Relaxed structures: I4/mmm Ca4P2O(110) on C2/c GdNbO4(22-1)

2 cells of Ca4P2O(110) on 2 of GdNbO4(22-1), with [1-10] along [1-10]; the film is strained by +4.0% and +1.1% in the plane and −1.5% along its normal. The learned potential PET-MAD placed the film on the substrate, for up to three pairs of terminations. DFT then relaxed up to 6 Å on each side of the interface, with the rest of the substrate held and the rest of the film rigid, and the same atoms of each slab alone.

The interface (48 Ca, 28 Gd, 28 Nb, 124 O and 24 P atoms), relaxed in r2SCAN+rVV10:
252
Lattice="6.5494 0 0 -0.3656 15.2751 0 0 0 53.76" pbc="T T F"
O 4.009 3.936 6.668
O 3.826 11.573 6.668
O 2.437 6.435 7.694
O 2.254 14.073 7.694
O 0.141 4.342 7.759
O -0.041 11.979 7.759
O 0.043 0.102 7.912
O -0.139 7.74 7.912
Nb 0.757 6.059 8.314
Nb 0.574 13.696 8.314
Nb 4.346 4.041 8.352
Nb 4.163 11.679 8.352
Gd 4.332 0.118 8.528
Gd 0.855 2.279 8.544
Gd 4.15 7.756 8.528
Gd 0.673 9.917 8.544
O 5.142 2.295 8.806
O 4.959 9.933 8.806
O 2.621 3.638 9.091
O 4.9 5.814 9.078
O 2.438 11.275 9.091
O 4.717 13.452 9.078
O 2.355 0.738 9.597
O 2.172 8.376 9.597
O 0.919 5.771 10.151
O 0.736 13.408 10.151
O 4.823 0.483 10.705
O 0.547 2.625 10.66
O 4.64 8.121 10.705
O 0.364 10.262 10.66
O 4.577 3.975 11.027
O 4.394 11.612 11.027
Nb 5.354 2.271 11.257
Gd 2.235 4.182 11.313
Nb 5.171 9.909 11.257
Gd 2.052 11.819 11.313
Nb 2.492 0.352 11.438
Gd 5.526 6.049 11.393
Nb 2.309 7.989 11.438
Gd 5.343 13.687 11.393
O 3.127 6.286 11.78
O 2.944 13.924 11.78
O 3.079 2.086 12.016
O 2.896 9.723 12.016
O 0.774 0.06 12.056
O 0.592 7.697 12.056
O 0.312 4.548 12.603
O 0.129 12.186 12.603
O 5.591 1.981 13.051
O 5.408 9.618 13.051
O 2.814 4.435 13.649
O 5.119 6.495 13.618
O 2.631 12.073 13.649
O 4.936 14.133 13.618
O 2.768 0.254 13.876
O 2.585 7.892 13.876
Nb 3.39 6.18 14.206
Nb 3.207 13.817 14.206
Gd 0.387 0.455 14.293
Gd 3.689 2.366 14.34
Gd 0.204 8.092 14.293
Gd 3.506 10.004 14.34
Nb 0.503 4.279 14.427
Nb 0.32 11.916 14.427
O 1.308 2.567 14.757
O 1.125 10.205 14.757
O 5.324 3.963 15.015
O 1.079 6.023 14.984
O 5.141 11.601 15.015
O 0.897 13.661 14.984
O 5.034 0.84 15.582
O 4.851 8.478 15.582
O 3.581 5.91 16.03
O 3.398 13.548 16.03
O 0.987 0.727 16.628
O 3.292 2.788 16.596
O 0.804 8.365 16.628
O 3.109 10.425 16.596
O 0.758 4.184 16.854
O 0.576 11.821 16.854
Nb 1.563 2.472 17.185
Nb 1.38 10.11 17.185
Gd 4.927 4.385 17.272
Gd 1.679 6.296 17.318
Gd 4.744 12.022 17.272
Gd 1.496 13.933 17.318
Nb 5.226 0.571 17.405
Nb 5.043 8.208 17.405
O 5.847 6.497 17.736
O 5.664 14.134 17.736
O 3.497 0.255 17.994
O 5.802 2.316 17.962
O 3.314 7.893 17.994
O 5.619 9.953 17.962
O 3.024 4.77 18.56
O 2.841 12.408 18.56
O 1.754 2.202 19.009
O 1.571 9.84 19.009
O 5.526 4.657 19.607
O 1.282 6.717 19.575
O 5.343 12.294 19.607
O 1.099 14.355 19.575
O 5.481 0.476 19.833
O 5.298 8.113 19.833
Nb 6.102 6.402 20.164
Nb 5.92 14.039 20.164
Gd 3.1 0.677 20.25
Gd 6.401 2.588 20.297
Gd 2.917 8.314 20.25
Gd 6.218 10.225 20.297
Nb 3.216 4.5 20.384
Nb 3.033 12.138 20.384
O 4.02 2.789 20.715
O 3.837 10.426 20.715
O 3.792 6.245 20.941
O 3.609 13.883 20.941
O 1.487 4.185 20.972
O 1.304 11.822 20.972
O 1.197 1.062 21.539
O 1.014 8.7 21.539
O 6.294 6.132 21.987
O 6.111 13.77 21.987
O 3.707 0.977 22.599
O 6.019 2.994 22.552
O 3.507 8.625 22.639
O 5.813 10.538 22.625
O 3.475 4.413 22.819
O 3.282 11.993 22.847
Nb 4.305 2.715 23.163
Gd 1.096 4.649 23.204
Gd 0.904 12.2 23.237
Gd 4.223 14.138 23.218
Nb 1.477 0.766 23.342
Gd 4.35 6.553 23.318
Nb 4.09 10.314 23.316
Nb 1.137 8.48 23.373
O 1.869 14.31 23.601
O 1.953 6.779 23.722
O 6.282 0.466 23.921
O 2.002 2.557 23.912
O 1.745 10.156 23.994
O 5.986 8.094 24.065
O 5.679 4.916 24.426
O 5.478 12.562 24.388
O 4.496 2.369 25.006
O 4.177 9.995 25.162
O 3.92 14.716 25.427
O 1.699 4.865 25.562
O 3.893 7.041 25.587
O 1.375 12.492 25.583
O 1.72 0.651 25.718
O 1.329 8.429 25.957
Gd 6.003 0.783 26.099
Gd 2.511 2.872 26.116
Nb 2.234 14.185 26.074
Nb 5.914 4.56 26.226
Nb 2.138 6.702 26.201
Nb 5.513 12.337 26.233
Gd 5.611 8.435 26.326
O 0.258 2.899 26.614
Gd 2.122 10.613 26.573
O 3.761 12.238 26.694
O -0.117 6.255 26.838
O -0.251 10.699 26.809
O 4.206 4.293 26.924
O 6.177 13.966 26.99
O 2.427 14.351 27.793
O 2.503 6.839 27.939
Ca 4.079 5.432 28.922
Ca 0.723 13.418 28.982
P 2.037 10.862 29.562
Ca 2.138 7.997 30.066
P 5.319 7.709 30.151
Ca 5.43 10.585 30.23
O 5.404 13.033 30.236
O 2.275 5.227 30.269
P 5.312 3.278 30.433
Ca 2.171 2.9 30.635
P 2.082 0.074 30.722
Ca 5.45 0.498 30.662
Ca 0.356 5.523 31.436
Ca 3.414 12.977 31.393
Ca 3.661 5.508 31.938
Ca 0.145 13.213 32.011
O 5.463 5.526 33.306
P 2.087 7.564 33.304
Ca 5.461 8.113 33.305
P 5.254 11.022 33.322
O 1.997 12.83 33.283
Ca 5.583 2.901 33.416
Ca 2.424 0.575 33.502
P 2.16 3.431 33.492
Ca 2.101 10.469 33.463
P 5.139 15.204 33.488
Ca 0.543 5.475 34.894
Ca 3.818 5.475 34.894
Ca 0.36 13.113 34.894
Ca 3.635 13.113 34.894
Ca 5.582 0.472 36.457
Ca 2.236 2.841 36.456
P 5.482 3.381 36.457
O 2.18 5.475 36.456
P 5.428 7.569 36.455
Ca 2.125 8.109 36.457
Ca 5.327 10.478 36.456
P 2.024 11.019 36.457
O 5.272 13.113 36.456
P 1.971 15.207 36.455
Ca 0.543 5.475 38.018
Ca 3.818 5.475 38.018
Ca 0.36 13.113 38.018
Ca 3.635 13.113 38.018
Ca 2.308 0.472 39.581
Ca 5.51 2.841 39.58
P 2.207 3.381 39.581
O 5.455 5.475 39.58
P 2.154 7.569 39.579
Ca 5.4 8.109 39.581
Ca 2.053 10.478 39.58
P 5.299 11.019 39.581
O 1.998 13.113 39.58
P 5.246 15.207 39.579
Ca 0.543 5.475 41.142
Ca 3.818 5.475 41.142
Ca 0.36 13.113 41.142
Ca 3.635 13.113 41.142
Ca 5.631 0.449 42.642
Ca 2.271 2.877 42.644
P 5.419 3.39 42.641
P 5.368 7.562 42.65
Ca 2.174 8.087 42.642
Ca 5.363 10.514 42.644
P 1.961 11.027 42.641
P 1.91 15.199 42.65
O 2.187 5.468 42.701
O 5.279 13.106 42.701
Ca 0.404 5.49 44.09
Ca 3.496 13.127 44.09
Ca 3.646 5.466 44.558
Ca 0.189 13.103 44.558
Ca 5.515 2.859 45.546
Ca 2.058 10.497 45.546
P 5.431 0.004 45.635
Ca 2.275 0.46 45.554
P 2.013 3.308 45.649
P 1.973 7.641 45.635
Ca 5.366 8.097 45.554
P 5.105 10.946 45.649
O 5.594 5.464 45.886
O 2.137 13.101 45.886
Ca 0.91 5.477 47.083
Ca 4.002 13.115 47.083

The strained slab of I4/mmm Ca4P2O(110) alone (48 Ca, 12 O and 24 P atoms), relaxed in r2SCAN+rVV10:
84
Lattice="6.5494 0 0 -0.3656 15.2751 0 0 0 32" pbc="T T F"
Ca 4.183 5.467 6.931
Ca 0.726 13.117 6.931
O 2.333 5.375 8.122
O 5.425 13.04 8.123
P 2.131 0.012 8.366
P 5.305 3.332 8.371
P 5.214 7.648 8.362
P 1.84 10.975 8.369
Ca 5.614 0.515 8.493
Ca 2.262 2.889 8.488
Ca 2.168 8.166 8.496
Ca 5.365 10.525 8.489
Ca 0.392 5.49 9.447
Ca 3.483 13.126 9.449
Ca 3.688 5.497 9.916
Ca 0.231 13.141 9.918
O 5.468 5.491 11.309
O 2.011 13.124 11.31
Ca 2.372 0.472 11.371
Ca 5.562 2.897 11.38
P 2.15 3.418 11.387
P 2.092 7.57 11.357
Ca 5.459 8.106 11.37
Ca 2.099 10.537 11.382
P 5.242 11.055 11.384
P 5.183 15.207 11.36
Ca 0.546 5.497 12.879
Ca 3.821 5.497 12.879
Ca 0.363 13.134 12.879
Ca 3.638 13.134 12.879
Ca 5.586 0.493 14.441
Ca 2.239 2.862 14.441
P 5.485 3.403 14.441
O 2.184 5.496 14.441
P 5.432 7.59 14.44
Ca 2.128 8.131 14.441
Ca 5.331 10.5 14.441
P 2.027 11.04 14.441
O 5.275 13.134 14.441
P 1.974 15.228 14.44
Ca 0.546 5.497 16.003
Ca 3.821 5.497 16.003
Ca 0.364 13.134 16.003
Ca 3.638 13.134 16.003
Ca 2.311 0.493 17.565
Ca 5.514 2.862 17.565
P 2.21 3.403 17.565
O 5.458 5.496 17.565
P 2.157 7.59 17.564
Ca 5.403 8.131 17.565
Ca 2.056 10.5 17.565
P 5.302 11.04 17.565
O 2.001 13.134 17.565
P 5.249 15.228 17.564
Ca 0.546 5.497 19.127
Ca 3.821 5.497 19.127
Ca 0.363 13.134 19.127
Ca 3.638 13.134 19.127
Ca 5.634 0.471 20.627
Ca 2.274 2.898 20.628
P 5.422 3.411 20.625
P 5.371 7.583 20.634
Ca 2.177 8.108 20.627
Ca 5.366 10.536 20.628
P 1.965 11.049 20.625
P 1.913 15.221 20.634
O 2.19 5.49 20.686
O 5.282 13.127 20.686
Ca 0.407 5.511 22.075
Ca 3.499 13.149 22.075
Ca 3.65 5.487 22.543
Ca 0.192 13.125 22.543
Ca 2.278 0.481 23.538
Ca 5.519 2.881 23.531
Ca 5.37 8.119 23.538
Ca 2.061 10.518 23.531
P 5.434 0.025 23.619
P 2.016 3.33 23.634
P 1.976 7.663 23.619
P 5.108 10.967 23.634
O 5.598 5.485 23.87
O 2.14 13.123 23.87
Ca 0.914 5.499 25.068
Ca 4.006 13.136 25.068
